Relaxed crystal structures

Tl2GeS3 (P-1), relaxed in HSE06:
{"group": "P-1", "cell": {"a": 6.953, "b": 7.021, "c": 8.54, "alpha": 89.04, "beta": 67.96, "gamma": 67.29}, "sites": [["Tl", "2i", 0.1384, 0.0411, 0.175], ["Tl", "2i", 0.2784, 0.3144, 0.6102], ["Ge", "2i", 0.4306, 0.4498, 0.1825], ["S", "2i", 0.2449, 0.5343, 0.0056], ["S", "2i", 0.2583, 0.6901, 0.4049], ["S", "2i", 0.4974, 0.8692, 0.765]]}

Tl2GeS3 (P-1), relaxed in r2SCAN:
{"group": "P-1", "cell": {"a": 6.82, "b": 6.848, "c": 8.468, "alpha": 89.82, "beta": 68.31, "gamma": 67}, "sites": [["Tl", "2i", 0.1229, 0.0525, 0.1742], ["Tl", "2i", 0.2656, 0.3138, 0.6133], ["Ge", "2i", 0.4296, 0.4514, 0.1848], ["S", "2i", 0.2404, 0.5321, 0.0047], ["S", "2i", 0.249, 0.7015, 0.41], ["S", "2i", 0.4942, 0.8766, 0.765]]}

Sr3GeBr2 (Immm), relaxed in HSE06:
{"group": "Immm", "cell": {"a": 4.66, "b": 6.294, "c": 14.166}, "sites": [["Sr", "2a", 0, 0, 0], ["Sr", "4i", 0, 0, 0.3585], ["Ge", "2d", 0.5, 0, 0.5], ["Br", "4j", 0.5, 0, 0.1776]]}

Sr3GeBr2 (C2/m), relaxed in HSE06:
{"group": "C2/m", "cell": {"a": 8.059, "b": 13.931, "c": 7.957, "beta": 109.56}, "sites": [["Ge", "4g", 0, 0.1674, 0], ["Br", "2b", 0, 0.5, 0], ["Br", "2c", 0, 0, 0.5], ["Br", "4h", 0, 0.6532, 0.5], ["Sr", "4i", 0.2131, 0, 0.217], ["Sr", "8j", 0.2534, 0.3196, 0.2189]]}

Na2GeSe3 (P21/c), relaxed in HSE06:
{"group": "P2_1/c", "cell": {"a": 7.201, "b": 16.325, "c": 6.088, "beta": 113.39}, "sites": [["Na", "4e", 0.0534, 0.1699, 0.0218], ["Na", "4e", 0.2872, 0.5251, 0.1658], ["Ge", "4e", 0.4549, 0.172, 0.649], ["Se", "4e", 0.1146, 0.1452, 0.5516], ["Se", "4e", 0.3183, 0.5673, 0.6686], ["Se", "4e", 0.4696, 0.6917, 0.1978]]}
